Relaxed structures from a DFT study of the reaction Si2H5* → SiH(SiH3)* + H* (decomposition of an adsorbed fragment; the group's H moves to a surface Si atom that is two bonds from its site, and its Si atom bonds to a surface Si atom that is two bonds from its site) at the two atoms of one dimer (Si-Si2H5 and Si-H) on otherwise clean Si(001)-2×1

They can include metastable forms and reference structures, such as a clean host or a free molecule. Learned potentials proposed many of the starting structures, and made any amorphous part.

A slab (H38Si114), relaxed in r2SCAN+rVV10 with the first 64 atoms held:
152
Lattice="15.3748 0 0 0 15.3748 0 0 0 27.5" pbc="T T F"
H 1.922 0.789 6
H 5.766 0.789 6
H 9.609 0.789 6
H 13.453 0.789 6
H 1.922 3.055 6
H 5.766 3.055 6
H 9.609 3.055 6
H 13.453 3.055 6
H 1.922 4.633 6
H 5.766 4.633 6
H 9.609 4.633 6
H 13.453 4.633 6
H 1.922 6.899 6
H 5.766 6.899 6
H 9.609 6.899 6
H 13.453 6.899 6
H 1.922 8.476 6
H 5.766 8.476 6
H 9.609 8.476 6
H 13.453 8.476 6
H 1.922 10.742 6
H 5.766 10.742 6
H 9.609 10.742 6
H 13.453 10.742 6
H 1.922 12.32 6
H 5.766 12.32 6
H 9.609 12.32 6
H 13.453 12.32 6
H 1.922 14.586 6
H 5.766 14.586 6
H 9.609 14.586 6
H 13.453 14.586 6
Si 1.922 1.922 6.968
Si 5.766 1.922 6.968
Si 9.609 1.922 6.968
Si 13.453 1.922 6.968
Si 1.922 5.766 6.968
Si 5.766 5.766 6.968
Si 9.609 5.766 6.968
Si 13.453 5.766 6.968
Si 1.922 9.609 6.968
Si 5.766 9.609 6.968
Si 9.609 9.609 6.968
Si 13.453 9.609 6.968
Si 1.922 13.453 6.968
Si 5.766 13.453 6.968
Si 9.609 13.453 6.968
Si 13.453 13.453 6.968
Si 0 1.922 8.327
Si 3.844 1.922 8.327
Si 7.687 1.922 8.327
Si 11.531 1.922 8.327
Si 0 5.766 8.327
Si 3.844 5.766 8.327
Si 7.687 5.766 8.327
Si 11.531 5.766 8.327
Si 0 9.609 8.327
Si 3.844 9.609 8.327
Si 7.687 9.609 8.327
Si 11.531 9.609 8.327
Si 0 13.453 8.327
Si 3.844 13.453 8.327
Si 7.687 13.453 8.327
Si 11.531 13.453 8.327
Si 3.87 0.003 9.694
Si 7.636 0.003 9.701
Si 11.523 0.007 9.707
Si 15.311 0.001 9.68
Si 3.9 3.836 9.669
Si 7.67 3.839 9.677
Si 11.606 3.831 9.667
Si 15.363 3.842 9.684
Si 3.861 7.694 9.674
Si 7.641 7.692 9.68
Si 11.574 7.702 9.666
Si 15.327 7.689 9.674
Si 3.903 11.529 9.686
Si 7.662 11.529 9.691
Si 11.56 11.522 9.703
Si 15.345 11.53 9.69
Si 1.891 0 10.938
Si 1.957 3.843 10.941
Si 9.653 3.808 10.908
Si 1.9 7.687 10.939
Si 9.619 7.73 10.915
Si 1.944 11.533 10.94
Si 9.568 0.019 11.017
Si 9.602 11.505 10.99
Si 13.422 0.003 11.134
Si 5.778 3.821 11.114
Si 13.484 3.84 11.133
Si 5.737 7.705 11.115
Si 13.448 7.693 11.121
Si 13.459 11.525 11.147
Si 5.749 0.007 11.165
Si 5.787 11.529 11.153
Si 9.716 5.766 12.112
Si 1.917 1.92 12.267
Si 1.946 5.766 12.267
Si 1.913 9.61 12.265
Si 9.561 9.582 12.337
Si 9.559 13.436 12.3
Si 1.915 13.455 12.267
Si 9.545 1.969 12.351
Si 13.46 1.922 12.548
Si 5.747 5.763 12.46
Si 13.495 5.77 12.517
Si 13.455 13.458 12.542
Si 5.773 1.936 12.583
Si 5.761 9.598 12.564
Si 13.445 9.598 12.552
Si 5.764 13.452 12.564
Si 7.868 5.764 13.461
Si 11.45 5.777 13.702
Si 0.107 1.811 13.809
Si 3.73 2.03 13.802
Si 11.432 1.98 13.811
Si 3.769 5.659 13.8
Si 0.127 5.872 13.792
Si 0.101 9.492 13.803
Si 11.406 9.583 13.798
Si 3.727 9.719 13.795
Si 3.73 13.347 13.802
Si 11.423 13.411 13.786
Si 7.782 13.492 13.832
Si 0.101 13.561 13.804
Si 7.765 1.949 13.923
Si 7.753 9.533 13.886
Si 2.849 0.001 14.542
Si 0.999 3.841 14.534
Si 2.865 7.683 14.53
Si 0.979 11.526 14.534
Si 10.462 0.011 14.57
Si 10.736 3.918 14.919
Si 8.348 4.038 14.979
Si 8.388 7.48 14.976
Si 10.788 7.633 14.974
Si 8.342 11.523 15.028
Si 10.741 11.506 14.962
Si 8.255 0.006 15.211
Si 3.224 3.847 15.258
Si 0.641 7.679 15.26
Si 3.202 11.531 15.257
Si 0.623 15.371 15.269
H 11.335 7.584 16.362
H 7.859 11.544 16.439
H 6.15 5.778 16.462
Si 7.646 5.77 16.515
Si 8.392 5.767 18.734
H 9.877 5.779 18.732
H 7.92 4.548 19.439
H 7.901 6.972 19.45

A slab (H38Si114), relaxed in r2SCAN+rVV10 with the first 64 atoms held:
152
Lattice="15.3748 0 0 0 15.3748 0 0 0 27.5" pbc="T T F"
H 1.922 0.789 6
H 5.766 0.789 6
H 9.609 0.789 6
H 13.453 0.789 6
H 1.922 3.055 6
H 5.766 3.055 6
H 9.609 3.055 6
H 13.453 3.055 6
H 1.922 4.633 6
H 5.766 4.633 6
H 9.609 4.633 6
H 13.453 4.633 6
H 1.922 6.899 6
H 5.766 6.899 6
H 9.609 6.899 6
H 13.453 6.899 6
H 1.922 8.476 6
H 5.766 8.476 6
H 9.609 8.476 6
H 13.453 8.476 6
H 1.922 10.742 6
H 5.766 10.742 6
H 9.609 10.742 6
H 13.453 10.742 6
H 1.922 12.32 6
H 5.766 12.32 6
H 9.609 12.32 6
H 13.453 12.32 6
H 1.922 14.586 6
H 5.766 14.586 6
H 9.609 14.586 6
H 13.453 14.586 6
Si 1.922 1.922 6.968
Si 5.766 1.922 6.968
Si 9.609 1.922 6.968
Si 13.453 1.922 6.968
Si 1.922 5.766 6.968
Si 5.766 5.766 6.968
Si 9.609 5.766 6.968
Si 13.453 5.766 6.968
Si 1.922 9.609 6.968
Si 5.766 9.609 6.968
Si 9.609 9.609 6.968
Si 13.453 9.609 6.968
Si 1.922 13.453 6.968
Si 5.766 13.453 6.968
Si 9.609 13.453 6.968
Si 13.453 13.453 6.968
Si 0 1.922 8.327
Si 3.844 1.922 8.327
Si 7.687 1.922 8.327
Si 11.531 1.922 8.327
Si 0 5.766 8.327
Si 3.844 5.766 8.327
Si 7.687 5.766 8.327
Si 11.531 5.766 8.327
Si 0 9.609 8.327
Si 3.844 9.609 8.327
Si 7.687 9.609 8.327
Si 11.531 9.609 8.327
Si 0 13.453 8.327
Si 3.844 13.453 8.327
Si 7.687 13.453 8.327
Si 11.531 13.453 8.327
Si 7.632 0 9.703
Si 11.518 -0.001 9.716
Si 3.898 3.845 9.681
Si 7.656 3.846 9.683
Si 11.566 3.85 9.698
Si 15.345 3.845 9.684
Si 3.856 7.683 9.673
Si 7.64 7.682 9.678
Si 11.58 7.669 9.666
Si 15.324 7.687 9.675
Si 3.903 11.538 9.67
Si 7.68 11.54 9.684
Si 11.613 11.545 9.67
Si 15.363 11.532 9.687
Si 3.865 15.369 9.693
Si 15.307 15.37 9.68
Si 1.94 3.842 10.937
Si 1.897 7.692 10.941
Si 9.618 7.67 10.907
Si 1.96 11.531 10.94
Si 9.665 11.585 10.917
Si 1.887 15.368 10.938
Si 9.599 3.875 10.973
Si 9.553 15.355 11.032
Si 5.783 3.842 11.142
Si 13.465 3.848 11.144
Si 5.735 7.684 11.108
Si 13.448 7.692 11.128
Si 13.49 11.528 11.141
Si 5.783 11.55 11.115
Si 13.421 15.352 11.14
Si 5.743 15.347 11.162
Si 9.743 9.621 12.115
Si 1.913 1.919 12.258
Si 9.593 1.967 12.311
Si 1.913 5.765 12.26
Si 9.592 5.794 12.314
Si 1.946 9.611 12.273
Si 1.919 13.451 12.272
Si 9.57 13.426 12.385
Si 5.73 1.912 12.54
Si 13.475 1.907 12.527
Si 5.737 5.778 12.536
Si 13.457 5.778 12.543
Si 5.762 9.615 12.471
Si 13.465 9.604 12.541
Si 5.785 13.424 12.595
Si 13.439 13.438 12.568
Si 7.894 9.626 13.456
Si 11.424 9.677 13.744
Si 0.108 1.807 13.803
Si 7.722 1.793 13.837
Si 11.458 1.916 13.776
Si 3.714 2.022 13.8
Si 3.721 5.658 13.793
Si 11.422 5.795 13.789
Si 0.106 5.88 13.804
Si 7.727 5.902 13.842
Si 0.117 9.503 13.791
Si 3.776 9.72 13.802
Si 3.737 13.334 13.808
Si 0.102 13.549 13.804
Si 11.439 13.267 13.877
Si 7.781 13.356 13.933
Si 0.984 3.845 14.53
Si 2.869 7.699 14.529
Si 0.999 11.525 14.54
Si 2.848 15.359 14.541
Si 8.472 3.832 14.619
Si 10.552 15.284 14.56
Si 10.837 3.841 14.979
Si 10.815 7.755 14.957
Si 8.418 7.911 14.974
Si 8.494 11.304 14.992
Si 8.321 15.313 15.192
Si 3.208 3.843 15.257
Si 0.646 7.697 15.256
Si 10.912 11.418 15.273
Si 3.225 11.523 15.267
Si 0.623 15.366 15.261
H 11.187 3.848 16.427
H 11.343 7.766 16.354
H 6.14 9.598 16.383
Si 7.633 9.619 16.501
Si 8.279 9.517 18.749
H 9.756 9.395 18.818
H 7.667 8.335 19.411
H 7.86 10.748 19.468

A slab (H38Si114), relaxed in r2SCAN+rVV10 with the first 64 atoms held:
152
Lattice="15.3748 0 0 0 15.3748 0 0 0 27.5" pbc="T T F"
H 1.922 0.789 6
H 5.766 0.789 6
H 9.609 0.789 6
H 13.453 0.789 6
H 1.922 3.055 6
H 5.766 3.055 6
H 9.609 3.055 6
H 13.453 3.055 6
H 1.922 4.633 6
H 5.766 4.633 6
H 9.609 4.633 6
H 13.453 4.633 6
H 1.922 6.899 6
H 5.766 6.899 6
H 9.609 6.899 6
H 13.453 6.899 6
H 1.922 8.476 6
H 5.766 8.476 6
H 9.609 8.476 6
H 13.453 8.476 6
H 1.922 10.742 6
H 5.766 10.742 6
H 9.609 10.742 6
H 13.453 10.742 6
H 1.922 12.32 6
H 5.766 12.32 6
H 9.609 12.32 6
H 13.453 12.32 6
H 1.922 14.586 6
H 5.766 14.586 6
H 9.609 14.586 6
H 13.453 14.586 6
Si 1.922 1.922 6.968
Si 5.766 1.922 6.968
Si 9.609 1.922 6.968
Si 13.453 1.922 6.968
Si 1.922 5.766 6.968
Si 5.766 5.766 6.968
Si 9.609 5.766 6.968
Si 13.453 5.766 6.968
Si 1.922 9.609 6.968
Si 5.766 9.609 6.968
Si 9.609 9.609 6.968
Si 13.453 9.609 6.968
Si 1.922 13.453 6.968
Si 5.766 13.453 6.968
Si 9.609 13.453 6.968
Si 13.453 13.453 6.968
Si 0 1.922 8.327
Si 3.844 1.922 8.327
Si 7.687 1.922 8.327
Si 11.531 1.922 8.327
Si 0 5.766 8.327
Si 3.844 5.766 8.327
Si 7.687 5.766 8.327
Si 11.531 5.766 8.327
Si 0 9.609 8.327
Si 3.844 9.609 8.327
Si 7.687 9.609 8.327
Si 11.531 9.609 8.327
Si 0 13.453 8.327
Si 3.844 13.453 8.327
Si 7.687 13.453 8.327
Si 11.531 13.453 8.327
Si 3.901 3.845 9.686
Si 7.658 3.847 9.688
Si 15.342 3.845 9.69
Si 11.556 3.852 9.704
Si 3.861 7.681 9.675
Si 7.644 7.683 9.682
Si 11.576 7.673 9.665
Si 15.327 7.685 9.674
Si 3.9 11.539 9.669
Si 7.671 11.536 9.677
Si 11.608 11.543 9.665
Si 15.363 11.533 9.684
Si 3.871 15.372 9.695
Si 7.638 15.372 9.703
Si 11.524 15.368 9.706
Si 15.311 15.373 9.679
Si 1.891 0.001 10.938
Si 1.942 3.843 10.939
Si 9.623 7.645 10.915
Si 1.9 7.688 10.939
Si 1.957 11.533 10.941
Si 9.655 11.566 10.905
Si 9.594 3.873 10.988
Si 9.57 15.355 11.02
Si 13.456 3.85 11.149
Si 5.738 7.67 11.116
Si 13.448 7.68 11.121
Si 13.484 11.534 11.133
Si 5.778 11.553 11.114
Si 13.422 15.372 11.134
Si 5.785 3.845 11.151
Si 5.75 15.367 11.166
Si 9.717 9.609 12.11
Si 1.912 1.921 12.266
Si 9.563 1.943 12.298
Si 1.911 5.766 12.265
Si 9.564 5.794 12.336
Si 1.946 9.61 12.267
Si 9.549 13.403 12.35
Si 1.916 13.455 12.267
Si 13.45 1.915 12.543
Si 5.746 9.612 12.461
Si 13.494 9.603 12.518
Si 13.458 13.452 12.547
Si 5.76 1.924 12.564
Si 5.757 5.774 12.562
Si 13.439 5.778 12.555
Si 5.771 13.437 12.583
Si 7.869 9.611 13.46
Si 11.449 9.594 13.703
Si 0.098 1.812 13.802
Si 7.777 1.88 13.832
Si 3.726 2.03 13.802
Si 11.415 1.967 13.783
Si 3.725 5.655 13.796
Si 11.397 5.784 13.802
Si 0.097 5.881 13.802
Si 0.127 9.5 13.792
Si 3.768 9.717 13.8
Si 3.729 13.345 13.803
Si 11.434 13.389 13.816
Si 0.106 13.562 13.808
Si 7.747 5.848 13.881
Si 7.766 13.414 13.92
Si 2.844 0 14.539
Si 0.976 3.847 14.533
Si 2.865 7.692 14.53
Si 0.997 11.531 14.534
Si 10.467 15.361 14.565
Si 10.742 11.451 14.928
Si 8.375 3.858 14.965
Si 10.768 3.867 15.023
Si 10.784 7.737 14.973
Si 8.385 7.896 14.975
Si 8.353 11.332 14.982
Si 8.262 15.362 15.197
Si 0.619 0.002 15.268
Si 3.199 3.844 15.259
Si 0.641 7.693 15.26
Si 3.221 11.529 15.259
H 11.314 3.844 16.41
H 11.33 7.79 16.361
H 6.148 9.597 16.465
Si 7.644 9.603 16.516
Si 8.396 9.606 18.733
H 9.881 9.616 18.727
H 7.925 8.391 19.447
H 7.909 10.815 19.446

A slab (H38Si114), relaxed in r2SCAN+rVV10 with the first 64 atoms held:
152
Lattice="15.3748 0 0 0 15.3748 0 0 0 27.5" pbc="T T F"
H 1.922 0.789 6
H 5.766 0.789 6
H 9.609 0.789 6
H 13.453 0.789 6
H 1.922 3.055 6
H 5.766 3.055 6
H 9.609 3.055 6
H 13.453 3.055 6
H 1.922 4.633 6
H 5.766 4.633 6
H 9.609 4.633 6
H 13.453 4.633 6
H 1.922 6.899 6
H 5.766 6.899 6
H 9.609 6.899 6
H 13.453 6.899 6
H 1.922 8.476 6
H 5.766 8.476 6
H 9.609 8.476 6
H 13.453 8.476 6
H 1.922 10.742 6
H 5.766 10.742 6
H 9.609 10.742 6
H 13.453 10.742 6
H 1.922 12.32 6
H 5.766 12.32 6
H 9.609 12.32 6
H 13.453 12.32 6
H 1.922 14.586 6
H 5.766 14.586 6
H 9.609 14.586 6
H 13.453 14.586 6
Si 1.922 1.922 6.968
Si 5.766 1.922 6.968
Si 9.609 1.922 6.968
Si 13.453 1.922 6.968
Si 1.922 5.766 6.968
Si 5.766 5.766 6.968
Si 9.609 5.766 6.968
Si 13.453 5.766 6.968
Si 1.922 9.609 6.968
Si 5.766 9.609 6.968
Si 9.609 9.609 6.968
Si 13.453 9.609 6.968
Si 1.922 13.453 6.968
Si 5.766 13.453 6.968
Si 9.609 13.453 6.968
Si 13.453 13.453 6.968
Si 0 1.922 8.327
Si 3.844 1.922 8.327
Si 7.687 1.922 8.327
Si 11.531 1.922 8.327
Si 0 5.766 8.327
Si 3.844 5.766 8.327
Si 7.687 5.766 8.327
Si 11.531 5.766 8.327
Si 0 9.609 8.327
Si 3.844 9.609 8.327
Si 7.687 9.609 8.327
Si 11.531 9.609 8.327
Si 0 13.453 8.327
Si 3.844 13.453 8.327
Si 7.687 13.453 8.327
Si 11.531 13.453 8.327
Si 15.307 0.001 9.683
Si 3.908 3.847 9.69
Si 7.67 3.846 9.695
Si 15.348 3.845 9.692
Si 11.568 3.852 9.706
Si 3.859 7.681 9.677
Si 7.635 7.685 9.676
Si 11.572 7.673 9.667
Si 15.32 7.683 9.675
Si 3.9 11.539 9.671
Si 7.666 11.535 9.674
Si 11.604 11.543 9.667
Si 15.36 11.536 9.678
Si 3.869 15.372 9.696
Si 7.63 15.37 9.696
Si 11.526 15.367 9.704
Si 1.889 0.006 10.94
Si 1.948 3.848 10.943
Si 1.895 7.687 10.937
Si 9.609 7.652 10.904
Si 1.95 11.542 10.933
Si 9.647 11.56 10.904
Si 9.611 3.865 10.999
Si 9.563 15.343 11
Si 13.418 0.004 11.142
Si 5.739 7.671 11.119
Si 13.442 7.674 11.129
Si 13.485 11.537 11.129
Si 5.78 11.552 11.118
Si 5.798 3.848 11.158
Si 13.467 3.847 11.155
Si 5.75 15.364 11.166
Si 9.707 9.606 12.116
Si 1.933 9.617 12.248
Si 1.919 1.926 12.27
Si 9.592 1.916 12.297
Si 1.917 5.77 12.273
Si 9.594 5.803 12.336
Si 9.542 13.403 12.337
Si 1.914 13.459 12.265
Si 5.748 9.611 12.467
Si 13.492 9.606 12.511
Si 13.452 13.453 12.544
Si 5.764 1.922 12.565
Si 13.442 1.92 12.563
Si 5.768 5.778 12.574
Si 13.438 5.769 12.568
Si 5.779 13.437 12.588
Si 7.867 9.611 13.485
Si 11.447 9.603 13.694
Si 0.103 1.82 13.805
Si 7.784 1.819 13.835
Si 3.732 2.031 13.81
Si 11.412 2.017 13.826
Si 3.732 5.662 13.807
Si 11.401 5.729 13.827
Si 0.102 5.882 13.809
Si 0.124 9.5 13.786
Si 3.749 9.72 13.769
Si 3.73 13.348 13.797
Si 11.417 13.39 13.794
Si 0.102 13.565 13.806
Si 7.763 5.888 13.905
Si 7.776 13.423 13.931
Si 2.85 0 14.543
Si 0.987 3.852 14.54
Si 2.864 7.699 14.534
Si 0.991 11.532 14.526
Si 10.489 0.006 14.567
Si 8.689 3.845 14.591
Si 10.853 7.722 14.959
Si 8.461 7.918 14.998
Si 8.368 11.327 14.998
Si 10.77 11.453 14.975
Si 10.908 3.865 15.227
Si 3.219 11.524 15.238
Si 0.625 0.005 15.264
Si 3.211 3.848 15.266
Si 0.637 7.7 15.266
Si 8.282 15.348 15.255
H 11.381 7.803 16.354
H 4.808 8.766 16.435
H 11.335 11.422 16.356
Si 7.881 9.599 16.636
Si 5.734 9.24 17.502
H 8.793 9.627 17.821
H 5.16 10.434 18.167
H 5.878 8.143 18.495
